Relaxed surfaces of Ca2PdC6 (P-3m1)

Miller indices refer to the conventional cell with roughly a = 4.3 Å, c = 7.6 Å. A slab's termination, or an adsorbate's site, needn't be the most stable one. Unless it was free, the lattice is the bulk crystal's, which may come from another functional.

A (0001) slab (12 C, 4 Ca and 2 Pd atoms), relaxed in r2SCAN with the first 8 atoms held:
18
Lattice="4.2976 0 0 -2.1488 3.7218 0 0 0 28.3165" pbc="T T F"
C 1.433 0 12.962
C 2.865 0 12.962
C -0.717 1.241 12.962
C 0.717 1.241 12.962
C -1.432 2.481 12.962
C 1.432 2.481 12.962
Ca 0 2.481 15.354
Pd 0 0 16.884
Ca 0 2.481 7.587
Pd 0 0 8.969
Ca 2.149 1.241 10.555
Ca 2.149 1.241 18.386
C 1.433 0.001 20.848
C 2.864 0.001 20.848
C 0.717 1.241 20.848
C 3.58 1.241 20.848
C 1.433 2.48 20.848
C 2.865 2.48 20.848

A (10-13) slab (60 C, 20 Ca and 10 Pd atoms), relaxed in r2SCAN with the first 34 atoms held:
90
Lattice="8.5952 0 0 2.1488 13.6454 0 0 0 25.7175" pbc="T T F"
C 1.432 8.57 11.076
C 2.865 8.57 11.076
C 5.73 8.57 11.076
C 7.163 8.57 11.076
Ca 2.149 4.149 11.258
Ca 6.446 4.149 11.258
C 3.582 7.555 11.789
C 5.013 7.555 11.789
C 7.879 7.555 11.789
C 9.311 7.555 11.789
Ca 2.149 10.96 12.32
Ca 6.446 10.96 12.32
C 1.432 6.539 12.502
C 2.865 6.539 12.502
C 5.73 6.539 12.502
C 7.163 6.539 12.502
Pd 4.298 12.855 12.859
Pd 8.595 12.855 12.859
C 3.581 5.525 13.215
C 5.014 5.525 13.215
C 7.879 5.525 13.215
C 9.312 5.525 13.215
Ca 4.298 1.104 13.398
Ca 8.595 1.104 13.398
C 1.433 4.509 13.928
C 2.865 4.509 13.928
C 5.731 4.509 13.928
C 7.162 4.509 13.928
Ca 4.298 7.914 14.459
Ca 8.595 7.914 14.459
C 0.717 3.494 14.642
C 3.581 3.494 14.642
C 5.014 3.494 14.642
C 7.879 3.494 14.642
Ca 4.776 1.147 7.136
Ca 8.117 1.149 7.139
C 1.47 0.149 7.812
C 2.828 0.148 7.811
Ca 4.182 4.554 8.118
Ca 8.711 4.558 8.121
Pd 2.148 2.53 8.426
C 2.852 12.705 8.403
C 5.744 12.705 8.402
C 7.16 12.761 8.444
C 10.031 12.762 8.445
Pd 6.447 3.031 8.553
C 3.586 11.609 8.975
C 5.01 11.609 8.976
C 7.863 11.676 9.007
C 9.328 11.676 9.007
C 2.862 10.574 9.643
C 5.733 10.574 9.643
C 7.167 10.593 9.649
C 10.024 10.592 9.649
Ca 6.445 0.416 10.153
Ca 2.149 0.389 10.336
Pd 4.308 2.522 10.276
Pd 8.584 2.521 10.278
C 3.58 9.562 10.347
C 5.016 9.563 10.348
C 7.877 9.574 10.355
C 9.313 9.574 10.355
C 1.431 2.49 15.363
C 2.867 2.49 15.363
C 5.728 2.501 15.37
C 7.164 2.502 15.37
Pd 2.16 9.542 15.44
Pd 6.436 9.542 15.441
Ca 8.594 11.675 15.381
Ca 4.298 11.648 15.565
C 0.72 1.471 16.068
C 3.577 1.471 16.068
C 5.01 1.489 16.075
C 7.882 1.49 16.075
C 1.416 0.388 16.711
C 2.881 0.388 16.711
C 5.734 0.455 16.742
C 7.158 0.455 16.742
Pd 4.297 9.033 17.164
Pd 8.596 9.534 17.291
C 2.862 12.948 17.272
C 5.733 12.948 17.274
C 7.148 13.004 17.315
C 10.041 13.004 17.314
Ca 2.033 7.506 17.596
Ca 6.562 7.509 17.599
C 7.916 11.915 17.907
C 9.273 11.915 17.905
Ca 2.627 10.915 18.579
Ca 5.968 10.916 18.582

A (01-13) slab (30 C, 10 Ca and 5 Pd atoms), relaxed in r2SCAN with the first 16 atoms held:
45
Lattice="4.2976 0 0 -2.1488 13.6454 0 0 0 25.5433" pbc="T T F"
C 0.717 1.016 11.433
C 3.581 1.016 11.433
Ca 0 5.435 11.615
Pd 0 8.345 11.789
Ca 0 11.255 11.963
C 1.432 2.03 12.145
C 2.865 2.03 12.145
C 0.716 3.045 12.859
C 3.582 3.045 12.859
C 1.432 4.061 13.572
C 2.865 4.061 13.572
Ca 2.149 8.481 13.754
Pd 2.149 11.391 13.928
Ca 0 0.655 14.103
C -0.717 5.075 14.285
C 0.717 5.075 14.285
Ca 0 7.109 7.816
C -0.693 9.386 8.245
C 0.693 9.386 8.245
C -1.426 10.567 8.608
C 1.426 10.567 8.608
Pd 0 4.275 8.89
C -0.72 11.646 9.23
C 0.72 11.646 9.23
Ca 2.149 2.562 9.536
Pd 2.149 5.633 9.536
C -1.433 12.678 9.926
C 1.433 12.678 9.926
Ca 2.149 8.408 9.984
C 1.433 0.027 10.665
C 2.865 0.027 10.665
C 1.432 6.062 15.06
C 2.865 6.062 15.06
Ca 0 11.4 15.695
C -0.715 7.069 15.788
C 0.715 7.069 15.788
Ca 2.149 3.429 16.022
Pd 2.149 0.608 16.182
C 1.428 8.119 16.462
C 2.869 8.119 16.462
C -0.723 9.216 17.057
C 0.723 9.216 17.057
C -1.457 10.405 17.404
C 1.457 10.405 17.404
Ca 2.149 12.702 17.805

A (11-23) slab (42 C, 14 Ca and 7 Pd atoms), relaxed in r2SCAN:
63
Lattice="7.4436 0 0 3.7218 10.1531 0 0 0 26.924" pbc="T T F"
Ca 1.57 0.525 7.802
Pd 7.497 2.996 8.538
C 6.218 8.645 8.505
C 8.687 8.714 8.594
C 3.739 8.811 8.685
C 7.46 8.068 8.914
C 4.97 8.108 8.951
C 9.929 8.157 9.02
Ca 5.936 0.638 9.115
Ca 5.015 4.182 9.455
C 4.966 6.972 9.867
C 7.458 6.971 9.865
C 9.93 6.989 9.891
Pd 3.456 1.804 10.034
C 3.724 6.491 10.401
C 6.214 6.49 10.387
C 8.693 6.485 10.385
Ca 6.229 9.294 10.947
Ca 1.107 2.818 11.12
C 3.724 5.551 11.487
C 6.209 5.561 11.485
C 8.69 5.559 11.487
Pd 7.367 0.29 11.815
C 2.483 5.105 12.034
C 4.966 5.108 12.043
C 7.448 5.118 12.044
Ca 9.953 7.899 12.496
Ca 4.886 1.534 12.76
C 2.481 4.219 13.177
C 4.964 4.236 13.182
C 7.446 4.225 13.177
Pd 7.444 9.09 13.462
C 3.719 3.802 13.747
C 6.202 3.792 13.742
C 8.684 3.808 13.747
Ca 6.28 6.494 14.164
Ca 1.213 0.128 14.428
C 1.239 2.923 14.89
C 3.717 2.909 14.88
C 6.2 2.919 14.881
Pd 3.799 7.737 15.109
C 2.475 2.468 15.437
C 4.957 2.466 15.439
C 7.442 2.477 15.437
Ca 2.614 5.21 15.803
Ca 8.658 8.886 15.977
C 2.473 1.543 16.539
C 4.952 1.538 16.537
C 7.442 1.536 16.523
Pd 7.709 6.223 16.89
C 1.235 1.038 17.033
C 3.707 1.057 17.059
C 6.2 1.055 17.057
Ca 6.151 3.846 17.469
Ca 5.23 7.389 17.809
C 4.958 10.024 17.904
C 7.427 10.112 18.01
C 9.917 10.073 17.973
C 3.704 9.37 18.239
C 6.2 9.467 18.33
Pd 3.668 5.032 18.385
C 8.67 9.536 18.419
Ca 9.596 7.502 19.122

A (01-13) slab (60 C, 20 Ca and 10 Pd atoms), relaxed in r2SCAN with the first 32 atoms held:
90
Lattice="4.2976 0 0 0 27.2908 0 0 0 25.7175" pbc="T T F"
C 0.717 1.016 11.433
C 3.581 1.016 11.433
C 1.432 14.661 11.433
C 2.865 14.661 11.433
Ca 0 5.435 11.615
Ca 2.149 19.081 11.615
Pd 0 8.345 11.789
Pd 2.149 21.991 11.789
Ca 0 11.255 11.963
Ca 2.149 24.901 11.963
C 1.432 2.03 12.145
C 2.865 2.03 12.145
C 0.717 15.675 12.145
C 3.581 15.675 12.145
C 0.716 3.045 12.859
C 3.582 3.045 12.859
C 1.433 16.691 12.859
C 2.865 16.691 12.859
C 1.432 4.061 13.572
C 2.865 4.061 13.572
C 0.717 17.706 13.572
C 3.581 17.706 13.572
Ca 2.149 8.481 13.754
Ca 0 22.126 13.754
Pd 2.149 11.391 13.928
Pd 0 25.036 13.928
Ca 0 0.655 14.103
Ca 2.149 14.301 14.103
C 0.717 5.075 14.285
C 3.581 5.075 14.285
C 1.432 18.721 14.285
C 2.865 18.721 14.285
Ca 0 7.109 7.823
Ca 2.149 20.682 7.905
C 0.692 9.388 8.244
C 3.605 9.388 8.244
C 1.456 22.978 8.311
C 2.841 22.978 8.311
C 1.426 10.57 8.604
C 2.872 10.57 8.604
C 0.724 24.166 8.66
C 3.574 24.166 8.66
Pd 0 4.274 8.887
C 0.72 11.65 9.224
C 3.577 11.65 9.224
C 1.429 25.261 9.258
C 2.869 25.261 9.258
Ca 2.149 2.561 9.53
Pd 2.149 5.63 9.543
Pd 0 19.137 9.527
Ca 0 16.308 9.711
C 1.434 12.685 9.916
C 2.864 12.685 9.916
C 0.715 26.307 9.937
C 3.582 26.307 9.937
Ca 2.149 8.413 9.985
Ca 0 21.982 10.02
C 1.432 0.021 10.668
C 2.865 0.021 10.668
C 0.716 13.682 10.654
C 3.581 13.682 10.654
C 1.432 6.07 15.05
C 2.865 6.07 15.05
C 0.716 19.7 15.064
C 3.581 19.7 15.064
Ca 0 11.4 15.697
Ca 2.149 24.969 15.733
C 0.715 7.075 15.78
C 3.582 7.075 15.78
C 1.434 20.697 15.802
C 2.864 20.697 15.802
Ca 0 17.073 16.007
Pd 2.149 0.461 16.174
Ca 2.149 3.529 16.187
Pd 0 14.245 16.19
C 1.429 8.121 16.46
C 2.869 8.121 16.46
C 0.72 21.731 16.493
C 3.577 21.731 16.493
Pd 0 1.816 16.83
C 0.724 9.216 17.057
C 3.574 9.216 17.057
C 1.426 22.811 17.113
C 2.872 22.811 17.113
C 1.456 10.404 17.406
C 2.841 10.404 17.406
C 0.692 23.994 17.473
C 3.605 23.994 17.473
Ca 2.149 12.699 17.813
Ca 0 26.273 17.894

A (01-12) slab (48 C, 16 Ca and 8 Pd atoms), relaxed in r2SCAN:
72
Lattice="8.5952 0 0 0 10.8138 0 0 0 25.8189" pbc="T T F"
Ca 2.149 7.944 7.67
Ca 6.446 9.55 7.987
C 4.997 0.586 8.668
C 7.896 0.586 8.668
C 0.724 0.542 8.808
C 3.574 0.542 8.808
C 1.444 10.091 8.805
C 2.854 10.091 8.805
C 5.705 1.624 9.312
C 7.188 1.624 9.312
C 1.437 1.655 9.371
C 2.86 1.655 9.371
Ca 4.407 5.262 9.535
Ca 8.486 5.262 9.535
Pd 0.233 8.348 9.529
Pd 4.065 8.348 9.529
Pd 6.446 7.194 9.606
C 0.711 2.604 10.158
C 3.586 2.604 10.158
C 5.022 2.574 10.167
C 7.871 2.574 10.167
C 1.43 3.502 11.015
C 2.868 3.502 11.015
C 5.732 3.41 11.104
C 7.16 3.41 11.104
Ca 4.434 10.778 11.086
Ca 8.459 10.778 11.086
Ca 2.149 7.736 11.675
C 5.011 4.241 12.028
C 7.882 4.241 12.028
C 0.707 4.324 11.957
C 3.591 4.324 11.957
Ca 6.446 7.679 12.271
C 1.433 5.197 12.846
C 2.865 5.197 12.846
Pd 2.149 10.513 12.764
C 5.73 5.05 12.973
C 7.163 5.05 12.973
Pd 6.446 10.548 13.055
Ca 2.149 2.569 13.548
C 0.713 6.007 13.791
C 3.584 6.007 13.791
C 5.004 5.923 13.861
C 7.888 5.923 13.861
Ca 6.446 2.512 14.144
C 1.435 6.838 14.715
C 2.863 6.838 14.715
Ca 0.137 10.283 14.733
Ca 4.161 10.283 14.733
C 5.727 6.745 14.804
C 7.166 6.745 14.804
C 5.009 7.643 15.661
C 7.884 7.643 15.661
C 0.724 7.673 15.652
C 3.573 7.673 15.652
Pd 2.149 3.054 16.213
Pd 4.53 1.899 16.29
Pd 8.363 1.899 16.29
Ca 0.109 4.986 16.284
Ca 4.188 4.986 16.284
C 5.735 8.593 16.448
C 7.158 8.593 16.448
C 1.407 8.624 16.507
C 2.891 8.624 16.507
C 5.742 0.157 17.014
C 7.151 0.157 17.014
C 5.021 9.706 17.011
C 7.871 9.706 17.011
C 0.7 9.661 17.151
C 3.598 9.661 17.151
Ca 2.149 0.697 17.832
Ca 6.446 2.304 18.149

A (01-12) slab (72 C, 24 Ca and 12 Pd atoms), relaxed in r2SCAN:
108
Lattice="8.5952 0 0 0 10.8138 0 0 0 31.2184" pbc="T T F"
Ca 2.149 7.889 7.808
Ca 6.446 9.511 8.047
C 4.992 0.502 8.789
C 7.901 0.502 8.789
C 0.725 0.463 8.929
C 3.572 0.463 8.929
C 1.445 10.015 8.975
C 2.853 10.015 8.975
C 1.438 1.597 9.448
C 2.859 1.597 9.448
C 5.704 1.56 9.392
C 7.188 1.56 9.392
Pd 6.446 7.082 9.409
Ca 4.367 5.236 9.519
Ca 8.526 5.236 9.519
Pd 0.183 8.336 9.66
Pd 4.114 8.336 9.66
C 5.02 2.544 10.203
C 7.873 2.544 10.203
C 0.711 2.576 10.19
C 3.587 2.576 10.19
C 1.433 3.495 11.029
C 2.864 3.495 11.029
C 5.732 3.44 11.078
C 7.161 3.44 11.078
Ca 4.351 0.02 11.276
Ca 8.542 0.02 11.276
Ca 2.149 7.801 11.811
C 0.713 4.352 11.931
C 3.585 4.352 11.931
C 5.012 4.316 11.961
C 7.881 4.316 11.961
Ca 6.446 7.774 12.113
C 1.433 5.244 12.795
C 2.864 5.244 12.795
C 5.732 5.186 12.848
C 7.161 5.186 12.848
Pd 2.149 10.544 13.122
Pd 6.446 10.557 13.211
Ca 2.149 2.626 13.652
Ca 6.446 2.616 13.701
C 0.718 6.094 13.702
C 3.579 6.094 13.702
C 5.014 6.062 13.732
C 7.879 6.062 13.732
C 1.433 6.914 14.634
C 2.865 6.914 14.634
C 5.728 6.88 14.665
C 7.165 6.88 14.665
Ca 0.034 10.283 15.041
Ca 4.263 10.283 15.041
Pd 0.028 2.279 15.609
Pd 4.269 2.279 15.609
C 0.72 7.686 15.609
C 3.577 7.686 15.609
C 5.016 7.686 15.609
C 7.877 7.686 15.609
Ca 0.034 5.088 16.177
Ca 4.263 5.088 16.177
C 1.433 8.458 16.584
C 2.865 8.458 16.584
C 5.728 8.492 16.553
C 7.165 8.492 16.553
Ca 6.446 1.942 17.518
C 0.718 9.277 17.516
C 3.579 9.277 17.516
C 5.014 9.309 17.487
C 7.879 9.309 17.487
Ca 2.149 1.932 17.567
Pd 6.446 4.814 18.007
Pd 2.149 4.827 18.097
C 1.433 10.127 18.423
C 2.864 10.127 18.423
C 5.732 10.185 18.371
C 7.161 10.185 18.371
Ca 6.446 7.597 19.105
C 0.713 0.206 19.288
C 3.585 0.206 19.288
C 5.012 0.241 19.258
C 7.881 0.241 19.258
Ca 2.149 7.57 19.407
Ca 4.351 4.538 19.942
Ca 8.542 4.538 19.942
C 5.732 1.118 20.141
C 7.161 1.118 20.141
C 1.433 1.063 20.189
C 2.864 1.063 20.189
C 0.711 1.982 21.028
C 3.587 1.982 21.028
C 5.02 2.014 21.016
C 7.873 2.014 21.016
Pd 0.183 7.035 21.558
Pd 4.114 7.035 21.558
Ca 4.367 10.135 21.7
Ca 8.526 10.135 21.7
C 1.438 2.96 21.77
C 2.859 2.96 21.77
C 5.704 2.998 21.827
C 7.188 2.998 21.827
Pd 6.446 8.289 21.81
C 1.445 5.357 22.244
C 2.853 5.357 22.244
C 0.725 4.094 22.289
C 3.572 4.094 22.289
C 4.992 4.056 22.429
C 7.901 4.056 22.429
Ca 6.446 5.861 23.171
Ca 2.149 7.482 23.411

A (11-22) slab (36 C, 12 Ca and 6 Pd atoms), relaxed in r2SCAN with the first 22 atoms held:
54
Lattice="7.4436 0 0 0 8.9442 0 0 0 26.4346" pbc="T T F"
Ca 2.481 0.033 11.279
C 0 6.191 11.387
C 2.481 6.191 11.386
C 4.963 6.191 11.386
Pd 0 1.375 12.014
C 0 5.503 12.642
C 2.481 5.503 12.643
C 4.963 5.503 12.643
Ca 4.962 2.717 12.75
Ca 6.203 7.944 13.163
C 1.241 5.159 13.27
C 3.722 5.158 13.271
C 6.203 5.159 13.27
Pd 3.722 0.342 13.899
C 1.241 4.47 14.527
C 3.722 4.47 14.526
C 6.203 4.47 14.527
Ca 1.241 1.684 14.634
Ca 2.481 6.912 15.048
C 0 4.126 15.156
C 2.481 4.126 15.155
C 4.963 4.126 15.155
Ca 1.533 0.799 8.022
Pd 7.381 3.321 8.314
Ca 5.031 5.003 8.942
C 2.487 7.83 9.02
C 4.973 7.81 8.99
Ca 5.832 1.094 9.249
C 0.012 8.025 9.155
C 3.729 7.357 9.545
C 1.242 7.423 9.597
C 6.208 7.445 9.611
Pd 3.497 2.56 10.012
Ca 1.115 3.768 10.805
C 1.239 6.548 10.769
C 3.724 6.546 10.767
C 6.208 6.56 10.777
C 0.009 3.364 16.367
C 2.499 3.39 16.384
C 4.975 3.359 16.367
Pd 0.025 8.407 16.444
C 1.261 2.937 16.925
C 6.22 2.911 16.918
C 3.74 2.956 16.944
Ca 6.24 5.772 16.919
Ca 4.618 8.816 16.851
Pd 3.448 6.317 17.554
C 1.286 1.765 17.768
C 6.22 1.825 17.891
C 0.022 1.057 17.991
C 3.759 1.98 18.014
C 2.539 1.295 18.282
C 5.004 1.413 18.487
Ca 1.586 8.244 18.919
